Relaxed structures from a DFT study of Ga on Zn's site next to a vacancy of Zn in InGaZnO4 (P2/m)

They can include metastable forms and reference structures, such as a clean host or a free molecule. Learned potentials proposed many of the starting structures, and made any amorphous part.

A periodic cell (Ga25In24O96Zn22, charge -1), relaxed in HSE06:
167
Lattice="-9.4983 3.2922 -8.6329 -2.0037 -9.8765 8.6329 -7.7547 6.5843 8.6329" pbc="T T T"
O -11.452 4.915 -5.445
O -8.625 3.301 -5.331
In -7.643 1.617 -4.382
In -10.469 0 -4.252
In -10.498 3.294 -4.287
O -6.625 0.004 -3.315
O -12.397 3.279 -3.302
O -9.564 -1.682 -3.144
O -9.562 1.684 -3.149
Zn -12.444 0.002 -1.298
Zn -6.691 0.008 -1.346
Ga -3.813 1.651 -1.255
Zn -12.442 3.303 -1.306
Zn -6.701 3.283 -1.346
Zn -12.421 6.584 -1.338
Ga -9.551 -1.649 -1.218
Ga -9.544 1.66 -1.221
Ga -9.539 4.94 -1.242
Ga -15.317 8.222 -1.13
O -10.474 -3.295 -1.013
O -10.458 0.007 -1.022
O -4.705 0 -1.044
O -10.456 3.307 -1.022
O -13.435 4.958 -0.997
O -7.701 -1.638 -0.903
O -13.473 1.649 -0.928
O -7.701 1.644 -0.907
O -15.245 4.842 0.82
O -15.235 8.315 0.823
O -9.541 -4.951 0.926
O -9.539 -1.647 0.939
O -3.754 -1.631 0.883
O -9.534 1.654 0.948
O -3.806 1.654 0.937
O -9.527 4.943 0.947
O -12.557 -3.302 1.05
O -12.553 0 1.035
O -1.068 -0.036 1.01
O -12.525 3.295 1.036
O -12.533 6.586 1.033
O -6.774 -3.297 1.052
O -6.785 0.011 1.074
O -6.791 3.299 1.066
Ga -7.695 -4.949 1.226
Ga -13.465 -1.649 1.247
Ga -7.688 -1.646 1.239
Ga -13.467 1.662 1.226
Ga -13.473 4.95 1.224
Zn -10.564 -6.643 1.319
Zn -10.563 -3.308 1.305
Zn -4.782 -3.296 1.291
Ga -1.935 -1.671 1.338
Zn -10.564 0.006 1.322
Zn -4.804 -0.003 1.328
Ga -7.695 1.654 1.285
Zn -10.557 3.303 1.341
O -7.698 -4.946 3.178
O -1.953 -1.667 3.224
O -13.463 -1.643 3.186
O -7.693 -1.647 3.186
O -13.463 1.653 3.171
O -7.709 1.669 3.237
O -13.452 4.941 3.169
O -7.708 4.918 3.245
O -13.442 8.238 3.173
O -10.605 -3.299 3.295
O -4.83 -3.298 3.29
O -10.61 0.007 3.307
O -4.847 -0.012 3.319
O -16.381 3.284 3.305
O -10.583 3.296 3.336
O -10.603 6.58 3.313
O -4.867 3.29 3.352
O -16.4 6.585 3.389
In -6.76 -6.591 4.306
In -9.63 -4.951 4.303
In -3.882 -4.935 4.343
In -12.503 -3.297 4.29
In -6.75 -3.298 4.288
In -9.63 -1.654 4.291
In -3.88 -1.655 4.34
In -12.513 0.001 4.298
In -6.748 0.001 4.34
In -15.386 1.657 4.307
In -12.52 3.302 4.287
In -15.399 4.97 4.25
In -12.511 6.589 4.296
In -15.393 -1.645 4.363
In -9.637 1.645 4.359
In -3.889 1.639 4.353
In -6.751 3.289 4.429
In -9.636 4.942 4.365
O -8.667 -6.606 5.296
O -2.911 -6.588 5.332
O -14.377 -3.296 5.301
O -8.653 -3.302 5.302
O -2.898 -3.298 5.345
O -14.398 0.02 5.313
O -8.664 -0.027 5.303
O -14.421 3.318 5.296
O -5.801 -8.224 5.433
O -11.552 -4.928 5.441
O -5.812 -4.938 5.436
O -5.802 -1.676 5.435
O -11.554 -1.65 5.425
O -11.594 1.653 5.42
O -8.682 3.292 5.432
O -11.587 4.94 5.428
O -5.802 1.622 5.474
O -17.301 1.653 5.453
Zn -2.952 -6.589 7.321
Zn -8.699 -3.306 7.293
Zn -14.445 -0.002 7.309
Zn -8.695 -0.024 7.298
Zn -14.453 3.303 7.277
Zn -8.696 6.602 7.306
Ga -5.819 -4.944 7.39
Ga -11.55 -1.65 7.369
Ga -5.821 -1.654 7.393
Ga -17.312 1.641 7.406
Ga -11.553 1.65 7.368
Ga -8.703 3.289 7.436
Ga -11.556 4.938 7.374
O -18.247 0.023 7.55
O -6.745 -0.034 7.533
Ga -5.823 1.645 7.5
O -9.681 1.682 7.495
O -6.823 3.288 7.452
O -9.683 4.896 7.507
O -6.728 -6.587 7.573
O -12.445 -3.292 7.593
O -6.728 -3.304 7.587
O -15.433 -1.66 7.624
O -12.447 -0.001 7.568
O -12.469 3.293 7.589
O -3.979 -8.232 7.712
O -9.705 -4.946 7.693
O -3.976 -4.943 7.704
O -9.714 -1.66 7.702
O -15.461 1.658 7.698
O -11.502 1.632 9.508
O -8.969 3.287 9.459
O -5.81 -4.946 9.564
O -5.816 -1.65 9.557
O -11.543 -1.643 9.571
O -14.521 0 9.649
O -8.822 0.029 9.639
O -8.805 -3.296 9.699
Ga -3.967 -8.248 9.879
Ga -9.702 -4.941 9.932
Ga -15.466 -1.652 9.86
Ga -9.705 -1.639 9.882
Zn -12.555 0.006 9.943
Zn -6.824 -6.585 10.004
Zn -12.568 -3.291 9.954
Zn -6.821 -3.292 9.971
Zn -6.821 0.048 9.956
Ga -9.688 1.663 9.974
O -9.694 -1.633 11.827
O -12.602 0.017 11.936
O -9.708 1.657 11.861
O -6.863 -3.298 11.958
In -11.634 -1.639 12.927
In -8.753 -3.297 12.985
In -8.753 -0.004 12.985
O -10.666 -3.264 13.945
O -7.808 -4.925 14.114

A periodic cell (Ga25In24O96Zn22, charge -1), relaxed in DD-r2SCAN (24.7% exact exchange):
167
Lattice="-9.4467 3.2725 -8.5453 -1.9887 -9.8174 8.5453 -7.7065 6.545 8.5453" pbc="T T T"
O -11.389 4.886 -5.394
O -8.579 3.285 -5.283
In -7.601 1.608 -4.347
In -10.411 0 -4.214
In -10.439 3.274 -4.244
O -6.591 0.004 -3.283
O -12.327 3.26 -3.265
O -9.508 -1.671 -3.114
O -9.505 1.672 -3.118
Zn -12.37 0.002 -1.278
Zn -6.652 0.007 -1.329
Zn -12.37 3.284 -1.285
Zn -6.662 3.262 -1.326
Zn -12.349 6.546 -1.316
Ga -9.497 -1.64 -1.204
Ga -9.49 1.649 -1.205
Ga -3.793 1.641 -1.237
Ga -9.487 4.911 -1.223
Ga -15.232 8.17 -1.12
O -10.413 -3.276 -1.003
O -10.397 0.006 -1.01
O -4.679 0 -1.032
O -10.396 3.286 -1.011
O -13.362 4.929 -0.988
O -7.658 -1.628 -0.896
O -13.397 1.639 -0.922
O -7.659 1.633 -0.898
O -15.16 4.819 0.817
O -15.149 8.26 0.82
O -9.485 -4.922 0.916
O -9.482 -1.637 0.93
O -3.727 -1.621 0.872
O -9.478 1.644 0.937
O -3.783 1.644 0.926
O -9.471 4.914 0.935
O -12.484 -3.281 1.035
O -6.734 -3.277 1.037
O -12.48 0.001 1.02
O -1.063 -0.034 0.993
O -12.455 3.277 1.019
O -6.751 3.278 1.049
O -12.459 6.548 1.015
O -6.745 0.01 1.059
Ga -7.649 -4.919 1.206
Ga -13.385 -1.638 1.227
Ga -7.641 -1.637 1.219
Ga -13.388 1.653 1.207
Ga -13.394 4.923 1.203
Zn -10.506 -6.602 1.295
Zn -10.503 -3.288 1.283
Zn -4.755 -3.275 1.27
Ga -1.919 -1.66 1.316
Zn -10.505 0.006 1.299
Zn -4.777 -0.004 1.305
Ga -7.649 1.644 1.262
Zn -10.498 3.283 1.317
O -7.652 -4.916 3.141
O -7.647 -1.637 3.15
O -13.383 1.644 3.135
O -13.369 4.912 3.131
O -13.36 8.19 3.136
O -1.941 -1.655 3.189
O -13.384 -1.633 3.15
O -7.663 1.659 3.198
O -7.662 4.888 3.204
O -10.543 -3.279 3.257
O -4.8 -3.278 3.252
O -10.548 0.007 3.269
O -4.817 -0.012 3.281
O -16.286 3.262 3.264
O -10.521 3.276 3.296
O -4.837 3.271 3.313
O -16.306 6.546 3.342
O -10.54 6.541 3.273
In -12.43 -3.277 4.246
In -6.71 -3.278 4.243
In -9.573 -1.644 4.247
In -12.446 3.283 4.243
In -15.308 4.94 4.196
In -6.719 -6.551 4.262
In -9.573 -4.921 4.259
In -3.858 -4.906 4.298
In -15.302 -1.634 4.318
In -3.856 -1.645 4.296
In -12.44 0.002 4.254
In -6.708 0.001 4.294
In -15.295 1.647 4.262
In -9.581 1.635 4.311
In -3.864 1.63 4.308
In -9.579 4.914 4.317
In -12.437 6.55 4.251
In -6.711 3.27 4.379
O -8.616 -6.568 5.244
O -14.336 3.3 5.242
O -2.892 -6.549 5.28
O -14.292 -3.276 5.251
O -8.601 -3.282 5.251
O -2.879 -3.278 5.293
O -14.313 0.021 5.262
O -8.612 -0.026 5.251
O -5.766 -8.175 5.379
O -11.484 -4.898 5.389
O -5.777 -4.908 5.383
O -5.768 -1.666 5.381
O -11.486 -1.639 5.372
O -17.199 1.642 5.398
O -11.526 1.644 5.367
O -5.768 1.613 5.419
O -8.63 3.273 5.376
O -11.518 4.911 5.375
Zn -8.644 -3.285 7.227
Zn -14.357 -0.001 7.242
Zn -8.642 -0.021 7.231
Zn -14.364 3.284 7.208
Zn -8.643 6.562 7.238
Zn -2.93 -6.55 7.253
Ga -5.784 -4.914 7.32
Ga -11.484 -1.639 7.3
Ga -5.786 -1.642 7.322
Ga -17.211 1.63 7.333
Ga -11.484 1.64 7.298
Ga -11.487 4.909 7.304
Ga -5.79 1.639 7.422
O -9.623 1.675 7.419
Ga -8.648 3.271 7.358
O -6.781 3.269 7.372
O -9.625 4.866 7.431
O -6.686 -6.547 7.499
O -12.371 -3.272 7.518
O -6.685 -3.283 7.514
O -15.345 -1.648 7.546
O -18.139 0.022 7.476
O -12.372 0 7.494
O -6.703 -0.031 7.461
O -12.394 3.274 7.514
O -3.955 -8.182 7.631
O -9.647 -4.917 7.616
O -3.951 -4.913 7.624
O -9.657 -1.65 7.621
O -15.371 1.649 7.618
O -11.428 1.624 9.41
O -8.907 3.269 9.363
O -5.771 -4.916 9.465
O -11.472 -1.632 9.472
O -5.778 -1.638 9.459
O -14.435 0 9.545
O -8.769 0.029 9.534
O -8.75 -3.276 9.594
Ga -3.938 -8.198 9.772
Ga -9.64 -4.913 9.818
Zn -12.493 -3.271 9.843
Ga -15.372 -1.643 9.751
Ga -9.643 -1.629 9.772
Zn -12.481 0.008 9.832
Zn -6.782 0.048 9.843
Zn -6.782 -6.545 9.891
Zn -6.779 -3.272 9.859
Ga -9.623 1.654 9.864
O -9.633 -1.623 11.701
O -9.647 1.646 11.737
O -6.818 -3.279 11.831
O -12.525 0.018 11.81
In -8.698 -3.276 12.848
In -11.562 -1.629 12.793
In -8.698 -0.003 12.851
O -10.599 -3.245 13.805
O -7.759 -4.894 13.97

A periodic cell (Ga25In24O96Zn22, charge -1), relaxed in r2SCAN:
167
Lattice="-9.5138 3.2959 -8.5977 -2.0024 -9.8877 8.5977 -7.7605 6.5918 8.5977" pbc="T T T"
O -11.47 4.922 -5.43
O -8.639 3.309 -5.323
In -7.656 1.619 -4.375
In -10.513 3.297 -4.271
In -10.483 0 -4.245
O -6.639 0.004 -3.298
O -12.414 3.284 -3.278
O -9.573 -1.682 -3.131
O -9.571 1.683 -3.136
Zn -12.458 0.002 -1.286
Zn -6.7 0.008 -1.335
Zn -12.458 3.307 -1.29
Zn -6.71 3.286 -1.331
Zn -12.437 6.592 -1.32
Ga -9.565 -1.651 -1.209
Ga -9.558 1.661 -1.211
Ga -3.822 1.653 -1.239
Ga -9.555 4.946 -1.227
Ga -15.341 8.229 -1.126
O -10.492 -3.299 -1.005
O -10.476 0.006 -1.012
O -4.719 0 -1.032
O -10.475 3.309 -1.012
O -13.454 4.964 -0.987
O -7.708 -1.639 -0.9
O -7.71 1.645 -0.901
O -13.488 1.651 -0.926
O -15.274 4.861 0.826
O -15.264 8.312 0.829
O -9.554 -4.957 0.92
O -9.552 -1.649 0.932
O -3.758 -1.633 0.876
O -9.548 1.655 0.941
O -3.812 1.656 0.929
O -9.541 4.949 0.938
O -12.566 -3.305 1.036
O -6.776 -3.3 1.038
O -12.563 0.001 1.021
O -1.064 -0.033 0.994
O -12.538 3.299 1.02
O -6.793 3.301 1.049
O -12.542 6.594 1.018
O -6.788 0.01 1.06
Ga -7.701 -4.953 1.21
Ga -13.478 -1.65 1.23
Ga -7.694 -1.648 1.223
Ga -13.481 1.664 1.211
Ga -13.49 4.958 1.205
Zn -10.578 -6.65 1.299
Zn -10.576 -3.311 1.288
Zn -4.789 -3.299 1.276
Ga -1.931 -1.672 1.315
Zn -10.578 0.006 1.303
Zn -4.811 -0.004 1.309
Ga -7.701 1.655 1.265
Zn -10.573 3.306 1.321
O -13.465 4.947 3.147
O -7.706 -4.951 3.158
O -1.954 -1.666 3.203
O -13.479 -1.645 3.167
O -7.702 -1.649 3.166
O -13.478 1.654 3.152
O -7.716 1.672 3.215
O -7.716 4.922 3.221
O -13.456 8.249 3.151
O -10.617 -3.302 3.271
O -4.834 -3.301 3.265
O -10.622 0.007 3.282
O -4.85 -0.012 3.293
O -16.401 3.285 3.277
O -10.596 3.3 3.308
O -4.872 3.294 3.327
O -16.42 6.593 3.344
O -10.614 6.589 3.286
In -15.417 4.977 4.222
In -6.767 -6.598 4.289
In -9.641 -4.956 4.285
In -3.884 -4.941 4.322
In -12.517 -3.3 4.273
In -6.757 -3.302 4.269
In -9.641 -1.656 4.273
In -3.882 -1.657 4.321
In -15.409 -1.646 4.342
In -12.527 0.002 4.281
In -6.755 0.001 4.319
In -9.648 1.646 4.335
In -3.89 1.642 4.332
In -15.403 1.659 4.289
In -12.534 3.307 4.269
In -9.647 4.95 4.34
In -12.526 6.597 4.275
In -6.758 3.294 4.408
O -8.678 -6.616 5.282
O -2.913 -6.596 5.319
O -14.394 -3.3 5.291
O -8.662 -3.306 5.291
O -2.898 -3.301 5.33
O -14.415 0.021 5.303
O -8.674 -0.025 5.291
O -14.438 3.325 5.281
O -5.806 -8.235 5.416
O -11.564 -4.933 5.425
O -5.817 -4.944 5.42
O -11.566 -1.651 5.409
O -5.808 -1.677 5.417
O -17.321 1.654 5.434
O -11.605 1.656 5.403
O -8.695 3.296 5.413
O -11.598 4.947 5.411
O -5.806 1.623 5.456
Zn -2.951 -6.596 7.3
Zn -8.706 -3.31 7.274
Zn -14.459 -0.001 7.29
Zn -8.703 -0.023 7.28
Ga -11.566 1.652 7.347
Zn -14.466 3.308 7.255
Zn -8.704 6.611 7.286
Ga -5.826 -4.949 7.369
Ga -11.566 -1.651 7.351
Ga -5.827 -1.654 7.371
Ga -17.333 1.642 7.381
Ga -8.709 3.294 7.407
O -6.829 3.292 7.415
Ga -11.569 4.945 7.352
O -18.271 0.022 7.528
O -12.465 0 7.544
O -6.755 -0.031 7.512
O -9.689 1.683 7.479
Ga -5.831 1.65 7.469
O -9.691 4.905 7.49
O -6.74 -6.594 7.55
O -12.464 -3.296 7.57
O -6.738 -3.307 7.566
O -15.451 -1.66 7.6
O -12.486 3.297 7.565
O -3.98 -8.24 7.68
O -9.712 -4.953 7.668
O -3.976 -4.947 7.673
O -9.721 -1.662 7.671
O -15.476 1.661 7.665
O -8.955 3.292 9.424
O -5.815 -4.952 9.521
O -5.821 -1.65 9.515
O -11.556 -1.644 9.526
O -11.512 1.635 9.467
O -8.806 -3.3 9.648
O -14.531 0.001 9.598
O -8.823 0.028 9.588
Ga -3.965 -8.256 9.828
Ga -15.482 -1.654 9.805
Ga -9.71 -1.641 9.829
Zn -6.83 -6.592 9.948
Ga -9.707 -4.948 9.873
Zn -12.581 -3.294 9.9
Zn -6.826 -3.295 9.916
Zn -12.569 0.008 9.89
Zn -6.827 0.049 9.901
Ga -9.69 1.665 9.916
O -9.702 -1.635 11.769
O -9.715 1.658 11.804
O -6.865 -3.302 11.896
O -12.613 0.018 11.876
In -8.759 -3.299 12.925
In -11.644 -1.641 12.873
In -8.759 -0.003 12.928
O -10.674 -3.269 13.897
O -7.811 -4.927 14.06
